Relaxed structures: Pm-3m SmRh(110) on F-43m BAs(110)

1 cell of SmRh(110) on 1 of BAs(110), with [001] along [1-10]; the film is strained by −2.5% and −2.5% in the plane and +2.7% along its normal. The learned potential PET-MAD placed the film on the substrate, for up to three pairs of terminations. DFT then relaxed up to 6 Å on each side of the interface, with the rest of the substrate held and the rest of the film rigid, and the same atoms of each slab alone.

The strained slab of Pm-3m SmRh(110) alone (5 Rh and 5 Sm atoms), relaxed in r2SCAN+rVV10:
10
Lattice="3.3803 0 0 0 4.7805 0 0 0 23.04" pbc="T T F"
Sm 1.687 1.419 6.391
Rh 3.377 3.808 6.752
Rh 3.377 1.42 8.893
Sm 1.687 3.81 9.007
Sm 1.687 1.421 11.52
Rh 3.378 3.811 11.52
Sm 1.69 3.809 13.924
Rh 3.377 1.417 14.01
Rh 3.38 3.802 16.144
Sm 1.688 1.419 16.409
